Relaxed surfaces of Cu3Mg2Ga (P4132)

Miller indices refer to the conventional cell with roughly a = 7.1 Å. A slab's termination, or an adsorbate's site, needn't be the most stable one. Unless it was free, the lattice is the bulk crystal's, which may come from another functional.

A (111) slab with H added as an adsorbate (Cu36Ga12HMg24), relaxed in r2SCAN with the first 36 atoms held:
73
Lattice="9.9491 0 0 4.9746 8.6162 0 0 0 25.0148" pbc="T T F"
Mg 9.946 2.855 5.983
Mg 7.449 7.192 5.983
Mg 12.453 7.186 5.983
Mg 4.975 2.872 6.093
Ga 9.949 5.744 6.334
Cu 2.483 1.442 6.47
Cu 7.459 1.429 6.47
Cu 4.982 5.745 6.47
Mg 0 0 6.883
Mg 4.928 0.018 6.948
Mg 2.526 4.339 6.948
Mg 7.469 4.259 6.948
Ga 7.456 0 8.489
Ga 1.247 2.159 8.489
Cu 3.725 2.151 8.498
Cu 6.224 2.151 8.498
Cu 8.713 2.154 8.485
Cu 4.974 4.315 8.498
Cu 9.958 4.322 8.477
Cu 8.713 6.448 8.477
Ga 6.221 6.457 8.489
Cu 11.176 6.463 8.477
Cu 13.676 6.468 8.485
Cu 7.459 8.61 8.485
Mg 7.52 4.275 9.972
Mg 12.436 4.375 9.972
Mg 9.891 8.583 9.972
Mg 0 0 10.067
Ga 4.975 2.872 10.503
Cu 9.96 2.872 10.503
Cu 7.456 7.17 10.503
Cu 12.431 7.19 10.503
Mg 9.949 5.744 10.94
Mg 2.487 1.369 11.035
Mg 7.52 1.47 11.035
Mg 4.916 5.778 11.035
Cu 4.99 1.43 12.547
Cu 9.939 1.446 12.55
Cu 3.718 3.579 12.547
Cu 6.215 3.607 12.547
Ga 11.18 3.585 12.55
Ga 7.464 5.758 12.55
Cu 6.231 7.902 12.55
Ga 11.203 7.889 12.55
Cu 13.677 7.885 12.55
Cu 8.706 3.603 12.551
Cu 12.425 5.738 12.551
Cu 8.716 7.891 12.551
Mg 2.568 1.412 14.05
Mg 7.443 1.518 14.05
Mg 4.913 5.687 14.05
Mg 9.949 5.744 14.139
Ga 0 0 14.547
Cu 12.395 4.271 14.602
Cu 7.45 4.362 14.602
Cu 10.001 8.599 14.602
Mg 4.975 2.872 15.116
Mg 9.879 2.907 15.274
Mg 12.441 7.103 15.274
Mg 7.526 7.223 15.274
Cu 8.638 0.718 16.445
Cu 1.277 0.776 16.445
Cu 5.008 7.122 16.445
Cu 3.748 0.799 16.506
Cu 7.383 2.846 16.506
Cu 3.792 4.971 16.506
Cu 11.159 4.989 16.578
Cu 8.69 5.073 16.578
Cu 9.998 7.17 16.578
Ga 6.231 0.714 16.751
Ga 2.477 2.862 16.751
Ga 6.215 5.04 16.751
H 9.949 5.744 17.544
